Relaxed structures from a DFT study of an ordered alloy with In on 1 of 6 Ga sites in GaN (P63mc); wurtzite structure, neutral Ga5InN6 cell of symmetry P31m, in shear on (10-10) along [-12-10]

They can include metastable forms, forms that only their symmetry keeps from distorting, and reference structures, such as a clean host or a free molecule. Many lattices were held, and may come from another functional.

The crystal with its guest (Ga5InN6), relaxed in r2SCAN with the lattice free:
{"group": "P31m", "cell": {"a": 5.625, "c": 5.271}, "sites": [["Ga", "2b", "1/3", "2/3", 0.0008], ["Ga", "3c", 0, 0.3408, 0.4991], ["In", "1a", 0, 0, 0.0027], ["N", "1a", 0, 0, 0.5915], ["N", "2b", "1/3", "2/3", 0.6277], ["N", "3c", 0, 0.3597, 0.1299]]}

The crystal with its guest (5 Ga, 1 In and 6 N atoms), relaxed in r2SCAN with its shear strain held at 1.4% and its other strains free:
12
Lattice="0.0005 5.2715 0 -4.8312 0 2.8131 0.0788 0 5.6261" pbc="T T T"
N -1.603 1.963 0.938
Ga -1.608 5.267 0.938
Ga -0.011 2.641 1.896
N -0.109 4.587 1.95
N -3.187 2.153 3.75
In -3.189 5.257 3.751
Ga -1.523 2.64 4.71
N -1.436 4.587 4.763
N -4.772 1.963 6.563
Ga -4.776 5.267 6.563
N -3.152 4.587 7.354
Ga -3.144 2.64 7.46

The crystal with its guest (5 Ga, 1 In and 6 N atoms), relaxed in r2SCAN with its shear strain held at 3.5% and its other strains free:
12
Lattice="0.0007 5.2704 0 -4.768 0 2.815 0.1969 0 5.63" pbc="T T T"
N -1.572 1.962 0.938
Ga -1.584 5.266 0.939
Ga 0.026 2.64 1.897
N -0.08 4.587 1.953
N -3.095 2.153 3.751
In -3.099 5.256 3.752
Ga -1.425 2.64 4.713
N -1.347 4.585 4.769
N -4.62 1.963 6.564
Ga -4.631 5.266 6.567
N -3.007 4.586 7.361
Ga -2.988 2.64 7.465

The crystal with its guest (5 Ga, 1 In and 6 N atoms), relaxed in r2SCAN with its shear strain held at 7% and its other strains free:
12
Lattice="0.0012 5.2672 0 -4.655 0 2.8226 0.3938 0 5.6453" pbc="T T T"
N -1.517 1.961 0.936
Ga -1.54 5.263 0.942
Ga 0.088 2.639 1.902
N -0.031 4.585 1.965
N -2.936 2.152 3.755
In -2.944 5.252 3.76
Ga -1.26 2.638 4.727
N -1.195 4.582 4.788
N -4.359 1.961 6.574
Ga -4.381 5.263 6.582
N -2.76 4.584 7.389
Ga -2.722 2.638 7.487

The crystal with its guest (5 Ga, 1 In and 6 N atoms), relaxed in r2SCAN with its shear strain held at 10.5% and its other strains free:
12
Lattice="0.0026 5.2617 0 -4.5335 -0.0002 2.8343 0.5906 -0.0003 5.6686" pbc="T T T"
N -1.458 1.959 0.932
Ga -1.494 5.257 0.944
Ga 0.151 2.636 1.912
N 0.017 4.582 1.983
N -2.77 2.15 3.761
In -2.783 5.245 3.77
Ga -1.09 2.635 4.749
N -1.041 4.577 4.818
N -4.089 1.958 6.591
Ga -4.122 5.256 6.606
N -2.508 4.579 7.432
Ga -2.45 2.635 7.52

The crystal with its guest (5 Ga, 1 In and 6 N atoms), relaxed in r2SCAN with its shear strain held at 14% and its other strains free:
12
Lattice="0.0035 5.2536 0 -4.4073 -0.0007 2.8482 0.7875 -0.0014 5.6964" pbc="T T T"
N -1.398 1.955 0.924
Ga -1.446 5.248 0.947
Ga 0.213 2.633 1.923
N 0.065 4.577 2.008
N -2.602 2.147 3.766
In -2.62 5.234 3.783
Ga -0.92 2.629 4.773
N -0.886 4.569 4.855
N -3.814 1.954 6.608
Ga -3.858 5.247 6.637
N -2.251 4.571 7.486
Ga -2.174 2.63 7.558

The crystal with its guest (5 Ga, 1 In and 6 N atoms), relaxed in r2SCAN with its shear strain held at 17.5% and its other strains free:
12
Lattice="0.0058 5.2424 0 -4.2725 -0.0017 2.8654 0.9844 -0.0034 5.7309" pbc="T T T"
N -1.332 1.95 0.915
Ga -1.394 5.234 0.949
Ga 0.276 2.626 1.937
N 0.114 4.568 2.039
N -2.429 2.143 3.771
In -2.45 5.219 3.798
Ga -0.747 2.621 4.803
N -0.726 4.557 4.9
N -3.53 1.947 6.632
Ga -3.584 5.232 6.676
Ga -1.891 2.622 7.606
N -1.987 4.56 7.552

The crystal with its guest (5 Ga, 1 In and 6 N atoms), relaxed in r2SCAN with its shear strain held at 21% and its other strains free:
12
Lattice="0.0095 5.2299 0 -4.1343 -0.0026 2.883 1.1813 -0.0053 5.766" pbc="T T T"
N -1.268 1.944 0.905
Ga -1.339 5.22 0.947
Ga 0.338 2.619 1.954
N 0.165 4.559 2.07
N -2.251 2.14 3.78
In -2.276 5.203 3.809
Ga -0.571 2.613 4.839
N -0.565 4.546 4.947
N -3.243 1.94 6.655
Ga -3.305 5.217 6.712
N -1.718 4.548 7.619
Ga -1.606 2.613 7.659

The crystal with its guest (5 Ga, 1 In and 6 N atoms), relaxed in r2SCAN with its shear strain held at 24.5% and its other strains free:
12
Lattice="0.0152 5.2132 0 -3.995 -0.0047 2.8993 1.3781 -0.0095 5.7985" pbc="T T T"
N -1.202 1.938 0.894
Ga -1.281 5.201 0.945
Ga 0.401 2.608 1.971
N 0.218 4.546 2.104
N -2.073 2.133 3.782
In -2.098 5.179 3.816
Ga -0.395 2.601 4.872
N -0.402 4.53 4.992
N -2.954 1.929 6.673
Ga -3.021 5.193 6.746
Ga -1.321 2.599 7.707
N -1.447 4.529 7.683

The crystal with its guest (5 Ga, 1 In and 6 N atoms), relaxed in r2SCAN with its shear strain held at 31.5% and its other strains free:
12
Lattice="0.0252 5.1719 0 -3.7086 -0.0098 2.9294 1.7719 -0.0197 5.8588" pbc="T T T"
N -1.07 1.922 0.867
Ga 0.517 2.582 2.012
N 0.324 4.52 2.171
N -1.717 2.118 3.786
In -1.727 5.119 3.818
Ga -0.054 2.567 4.939
N -0.071 4.49 5.08
N -2.373 1.904 6.705
Ga -2.436 5.134 6.802
Ga 0.611 5.131 6.786
Ga -0.751 2.56 7.809
N -0.892 4.485 7.813

The crystal with its guest (5 Ga, 1 In and 6 N atoms), relaxed in r2SCAN with its shear strain held at 28% and its other strains free:
12
Lattice="0.0198 5.1934 0 -3.8523 -0.0068 2.916 1.575 -0.0136 5.8321" pbc="T T T"
N -1.135 1.93 0.88
Ga 0.461 2.597 1.991
N 0.268 4.534 2.139
N -1.894 2.126 3.786
In -1.916 5.151 3.822
Ga -0.222 2.585 4.906
N -0.238 4.511 5.04
N -2.662 1.918 6.692
Ga -2.732 5.166 6.78
Ga 0.351 5.163 6.772
Ga -1.034 2.582 7.76
N -1.172 4.509 7.753

The crystal with its guest (Ga5InN6), relaxed in PBEsol with the lattice free:
{"group": "P31m", "cell": {"a": 5.618, "c": 5.269}, "sites": [["Ga", "2b", "1/3", "2/3", 0.0005], ["Ga", "3c", 0, 0.3406, 0.4992], ["In", "1a", 0, 0, 0.0022], ["N", "1a", 0, 0, 0.5921], ["N", "2b", "1/3", "2/3", 0.6276], ["N", "3c", 0, 0.3592, 0.1299]]}

The crystal with its guest (5 Ga, 1 In and 6 N atoms), relaxed in PBEsol with its shear strain held at 1.4% and its other strains free:
12
Lattice="0.0001 5.2695 0 -4.8254 0 2.8097 0.0787 0.0001 5.6193" pbc="T T T"
N -1.601 1.962 0.937
Ga -1.606 5.267 0.937
Ga -0.01 2.639 1.893
N -0.107 4.586 1.946
N -3.183 2.15 3.746
In -3.185 5.258 3.746
Ga -1.522 2.638 4.704
N -1.437 4.584 4.756
N -4.766 1.962 6.555
Ga -4.771 5.267 6.555
N -3.149 4.585 7.348
Ga -3.141 2.639 7.452

The crystal with its guest (5 Ga, 1 In and 6 N atoms), relaxed in PBEsol with its shear strain held at 3.5% and its other strains free:
12
Lattice="0.0002 5.2687 0 -4.7623 0.0001 2.8116 0.1966 0.0001 5.6233" pbc="T T T"
N -1.57 1.962 0.937
Ga -1.582 5.266 0.938
Ga 0.027 2.639 1.894
N -0.078 4.585 1.949
N -3.091 2.149 3.747
In -3.096 5.257 3.748
Ga -1.425 2.638 4.707
N -1.348 4.584 4.761
N -4.614 1.962 6.557
Ga -4.625 5.266 6.559
N -3.004 4.584 7.355
Ga -2.985 2.639 7.457

The crystal with its guest (5 Ga, 1 In and 6 N atoms), relaxed in PBEsol with its shear strain held at 7% and its other strains free:
12
Lattice="0.0005 5.2656 0 -4.6494 0 2.8189 0.3933 0 5.6379" pbc="T T T"
N -1.515 1.961 0.934
Ga -1.538 5.263 0.941
Ga 0.088 2.637 1.9
N -0.031 4.583 1.961
N -2.932 2.149 3.75
In -2.942 5.253 3.755
Ga -1.26 2.636 4.72
N -1.198 4.581 4.781
N -4.353 1.961 6.566
Ga -4.376 5.263 6.574
N -2.758 4.582 7.383
Ga -2.719 2.637 7.478

The crystal with its guest (5 Ga, 1 In and 6 N atoms), relaxed in PBEsol with its shear strain held at 10.5% and its other strains free:
12
Lattice="0.0014 5.2605 0 -4.5286 0 2.8301 0.5899 0 5.6602" pbc="T T T"
N -1.456 1.958 0.929
Ga -1.492 5.257 0.943
Ga 0.15 2.635 1.908
N 0.017 4.58 1.98
N -2.766 2.148 3.755
In -2.783 5.248 3.765
Ga -1.091 2.634 4.74
N -1.045 4.576 4.81
N -4.083 1.958 6.58
Ga -4.118 5.257 6.597
N -2.506 4.578 7.425
Ga -2.447 2.635 7.509

The crystal with its guest (5 Ga, 1 In and 6 N atoms), relaxed in PBEsol with its shear strain held at 14% and its other strains free:
12
Lattice="0.0025 5.2528 0 -4.3987 -0.0002 2.8453 0.7866 -0.0004 5.6906" pbc="T T T"
N -1.393 1.955 0.922
Ga -1.444 5.248 0.947
Ga 0.213 2.632 1.92
N 0.064 4.575 2.006
N -2.595 2.145 3.76
In -2.618 5.238 3.78
Ga -0.919 2.629 4.768
N -0.888 4.569 4.85
N -3.805 1.955 6.6
Ga -3.852 5.248 6.63
N -2.247 4.571 7.483
Ga -2.169 2.63 7.551

The crystal with its guest (5 Ga, 1 In and 6 N atoms), relaxed in PBEsol with its shear strain held at 17.5% and its other strains free:
12
Lattice="0.0047 5.2422 0 -4.2662 -0.0004 2.8608 0.9832 -0.0008 5.7215" pbc="T T T"
N -1.329 1.951 0.913
Ga -1.393 5.237 0.948
Ga 0.275 2.627 1.933
N 0.112 4.567 2.034
N -2.421 2.142 3.765
In -2.45 5.225 3.793
Ga -0.746 2.624 4.796
N -0.73 4.56 4.892
N -3.523 1.949 6.619
Ga -3.58 5.236 6.663
N -1.985 4.561 7.543
Ga -1.889 2.623 7.595

The crystal with its guest (5 Ga, 1 In and 6 N atoms), relaxed in PBEsol with its shear strain held at 21% and its other strains free:
12
Lattice="0.0055 5.2298 0 -4.129 -0.0021 2.8771 1.1799 -0.0042 5.7543" pbc="T T T"
N -1.263 1.945 0.902
Ga -1.34 5.222 0.947
Ga 0.336 2.62 1.949
N 0.158 4.558 2.067
N -2.246 2.136 3.769
In -2.279 5.207 3.805
Ga -0.574 2.613 4.826
N -0.573 4.546 4.936
N -3.236 1.941 6.64
Ga -3.305 5.219 6.698
Ga -1.605 2.614 7.643
N -1.721 4.548 7.607

The crystal with its guest (5 Ga, 1 In and 6 N atoms), relaxed in PBEsol with its shear strain held at 24.5% and its other strains free:
12
Lattice="0.0106 5.2135 0 -3.9869 -0.0033 2.8949 1.3765 -0.0065 5.7898" pbc="T T T"
N -1.196 1.938 0.889
Ga -1.282 5.202 0.946
Ga 0.397 2.61 1.966
N 0.21 4.546 2.102
N -2.066 2.133 3.774
In -2.1 5.187 3.814
Ga -0.398 2.602 4.861
N -0.409 4.531 4.986
N -2.945 1.933 6.66
Ga -3.019 5.198 6.735
Ga -1.319 2.602 7.696
N -1.448 4.532 7.678

The crystal with its guest (5 Ga, 1 In and 6 N atoms), relaxed in PBEsol with its shear strain held at 31.5% and its other strains free:
12
Lattice="0.0204 5.1715 0 -3.6999 -0.0081 2.9237 1.7698 -0.0161 5.8473" pbc="T T T"
N -1.063 1.923 0.863
Ga 0.512 2.584 2.01
N 0.315 4.521 2.17
N -1.709 2.118 3.777
In -1.73 5.127 3.811
Ga -0.056 2.568 4.929
N -0.079 4.491 5.072
N -2.362 1.908 6.688
Ga -2.433 5.139 6.786
Ga 0.611 5.136 6.773
Ga -0.751 2.563 7.795
N -0.896 4.487 7.8

The crystal with its guest (5 Ga, 1 In and 6 N atoms), relaxed in PBEsol with its shear strain held at 29.75% and its other strains free:
12
Lattice="0.0179 5.1832 0 -3.7716 -0.0066 2.9177 1.6715 -0.0132 5.8353" pbc="T T T"
N -1.096 1.926 0.869
Ga 0.484 2.591 1.999
N 0.287 4.527 2.153
N -1.798 2.123 3.777
In -1.823 5.144 3.817
Ga -0.14 2.578 4.913
N -0.161 4.502 5.051
N -2.507 1.914 6.684
Ga -2.581 5.156 6.776
Ga 0.479 5.153 6.767
Ga -0.892 2.575 7.772
N -1.034 4.501 7.775

The crystal with its guest (5 Ga, 1 In and 6 N atoms), relaxed in PBEsol with its shear strain held at 28% and its other strains free:
12
Lattice="0.0157 5.1941 0 -3.8437 -0.0055 2.9106 1.5732 -0.011 5.8213" pbc="T T T"
N -1.129 1.931 0.876
Ga -1.222 5.18 0.938
Ga 0.456 2.598 1.988
N 0.262 4.534 2.137
N -1.887 2.125 3.777
In -1.917 5.159 3.817
Ga -0.226 2.587 4.896
N -0.244 4.513 5.031
N -2.653 1.921 6.677
Ga -2.728 5.171 6.764
Ga -1.034 2.584 7.748
N -1.173 4.512 7.743

The crystal with its guest (Ga5InN6), relaxed in RPBE with the lattice free:
{"group": "P31m", "cell": {"a": 5.727, "c": 5.368}, "sites": [["Ga", "2b", "1/3", "2/3", 0.001], ["Ga", "3c", 0, 0.3405, 0.4991], ["In", "1a", 0, 0, 0.0024], ["N", "1a", 0, 0, 0.5923], ["N", "2b", "1/3", "2/3", 0.6276], ["N", "3c", 0, 0.3591, 0.1296]]}

The crystal with its guest (5 Ga, 1 In and 6 N atoms), relaxed in RPBE with its shear strain held at 1.4% and its other strains free:
12
Lattice="0.0008 5.3682 0 -4.9185 0 2.8639 0.0802 0 5.7278" pbc="T T T"
N -1.632 1.999 0.955
Ga -1.637 5.363 0.955
Ga -0.009 2.689 1.93
N -0.108 4.673 1.983
N -3.245 2.188 3.818
In -3.247 5.355 3.818
Ga -1.551 2.688 4.794
N -1.465 4.672 4.847
N -4.858 1.999 6.681
Ga -4.863 5.363 6.682
N -3.209 4.672 7.49
Ga -3.201 2.689 7.596

The crystal with its guest (5 Ga, 1 In and 6 N atoms), relaxed in RPBE with its shear strain held at 3.5% and its other strains free:
12
Lattice="0.0016 5.3675 0 -4.8545 0 2.866 0.2004 0 5.732" pbc="T T T"
N -1.601 1.999 0.955
Ga -1.612 5.362 0.956
Ga 0.029 2.689 1.931
N -0.077 4.672 1.986
N -3.151 2.188 3.819
In -3.156 5.354 3.82
Ga -1.451 2.688 4.798
N -1.373 4.671 4.853
N -4.704 1.999 6.684
Ga -4.715 5.362 6.686
N -3.061 4.672 7.498
Ga -3.04 2.689 7.602

The crystal with its guest (5 Ga, 1 In and 6 N atoms), relaxed in RPBE with its shear strain held at 7% and its other strains free:
12
Lattice="0.0032 5.3647 0 -4.7403 -0.0002 2.8735 0.4009 -0.0004 5.7469" pbc="T T T"
N -1.545 1.997 0.953
Ga -1.569 5.359 0.959
Ga 0.095 2.688 1.936
N -0.027 4.67 1.998
N -2.989 2.187 3.823
In -3 5.351 3.828
Ga -1.28 2.687 4.811
N -1.218 4.668 4.872
N -4.438 1.997 6.693
Ga -4.461 5.359 6.702
N -2.808 4.669 7.525
Ga -2.768 2.687 7.622

The crystal with its guest (5 Ga, 1 In and 6 N atoms), relaxed in RPBE with its shear strain held at 10.5% and its other strains free:
12
Lattice="0.0051 5.3601 0 -4.6188 -0.0006 2.8847 0.6013 -0.0011 5.7695" pbc="T T T"
N -1.486 1.995 0.948
Ga -1.523 5.354 0.961
Ga 0.16 2.686 1.944
N 0.023 4.667 2.016
N -2.823 2.185 3.828
In -2.839 5.346 3.839
Ga -1.107 2.684 4.832
N -1.061 4.663 4.901
N -4.166 1.994 6.709
Ga -4.201 5.354 6.726
N -2.551 4.664 7.567
Ga -2.49 2.685 7.654

The crystal with its guest (5 Ga, 1 In and 6 N atoms), relaxed in RPBE with its shear strain held at 14% and its other strains free:
12
Lattice="0.0076 5.3533 0 -4.4878 -0.0006 2.9007 0.8017 -0.0012 5.8015" pbc="T T T"
N -1.424 1.991 0.941
Ga -1.473 5.347 0.964
Ga 0.226 2.683 1.956
N 0.074 4.662 2.042
N -2.65 2.183 3.836
In -2.671 5.338 3.855
Ga -0.93 2.681 4.86
N -0.9 4.657 4.942
N -3.884 1.99 6.731
Ga -3.929 5.346 6.761
N -2.286 4.658 7.627
Ga -2.206 2.681 7.698

The crystal with its guest (5 Ga, 1 In and 6 N atoms), relaxed in RPBE with its shear strain held at 17.5% and its other strains free:
12
Lattice="0.0115 5.3447 0 -4.3553 -0.0012 2.9167 1.0022 -0.0023 5.8334" pbc="T T T"
N -1.36 1.987 0.933
Ga -1.422 5.338 0.966
Ga 0.291 2.679 1.969
N 0.125 4.655 2.07
N -2.474 2.18 3.842
In -2.501 5.328 3.869
Ga -0.752 2.676 4.889
N -0.738 4.649 4.984
N -3.599 1.984 6.752
Ga -3.654 5.336 6.797
Ga -1.92 2.676 7.743
N -2.019 4.649 7.688

The crystal with its guest (5 Ga, 1 In and 6 N atoms), relaxed in RPBE with its shear strain held at 21% and its other strains free:
12
Lattice="0.0137 5.332 0 -4.2183 -0.0031 2.9349 1.2026 -0.0062 5.8697" pbc="T T T"
N -1.295 1.981 0.922
Ga -1.371 5.324 0.967
Ga 0.355 2.672 1.985
N 0.174 4.645 2.103
N -2.298 2.173 3.849
In -2.33 5.309 3.884
Ga -0.575 2.666 4.921
N -0.576 4.634 5.031
N -3.311 1.975 6.776
Ga -3.376 5.319 6.838
Ga -1.63 2.665 7.795
N -1.749 4.634 7.756

The crystal with its guest (5 Ga, 1 In and 6 N atoms), relaxed in RPBE with its shear strain held at 24.5% and its other strains free:
12
Lattice="0.0182 5.3192 0 -4.0765 -0.0047 2.953 1.4031 -0.0094 5.906" pbc="T T T"
N -1.229 1.974 0.911
Ga -1.315 5.309 0.965
Ga 0.419 2.666 2.002
N 0.227 4.635 2.138
N -2.118 2.168 3.854
In -2.151 5.292 3.896
Ga -0.396 2.657 4.956
N -0.409 4.62 5.08
N -3.018 1.965 6.8
Ga -3.089 5.302 6.878
Ga -1.339 2.655 7.847
N -1.473 4.62 7.827

The crystal with its guest (5 Ga, 1 In and 6 N atoms), relaxed in RPBE with its shear strain held at 31.5% and its other strains free:
12
Lattice="0.03 5.2848 0 -3.7901 -0.0102 2.9844 1.8039 -0.0205 5.9688" pbc="T T T"
N -1.097 1.959 0.886
Ga 0.541 2.645 2.042
N 0.337 4.612 2.206
N -1.76 2.153 3.861
In -1.78 5.241 3.901
Ga -0.044 2.628 5.023
N -0.071 4.584 5.17
N -2.431 1.939 6.835
Ga 0.608 5.248 6.919
Ga -2.498 5.251 6.941
Ga -0.759 2.621 7.949
N -0.91 4.577 7.955

The crystal with its guest (5 Ga, 1 In and 6 N atoms), relaxed in RPBE with its shear strain held at 28% and its other strains free:
12
Lattice="0.024 5.3032 0 -3.9337 -0.0071 2.97 1.6035 -0.0143 5.94" pbc="T T T"
N -1.163 1.966 0.898
Ga 0.481 2.657 2.022
N 0.282 4.624 2.172
N -1.938 2.161 3.859
In -1.967 5.269 3.903
Ga -0.219 2.644 4.99
N -0.241 4.603 5.127
N -2.724 1.953 6.82
Ga -2.795 5.279 6.914
Ga 0.347 5.276 6.9
Ga -1.048 2.64 7.9
N -1.192 4.6 7.895
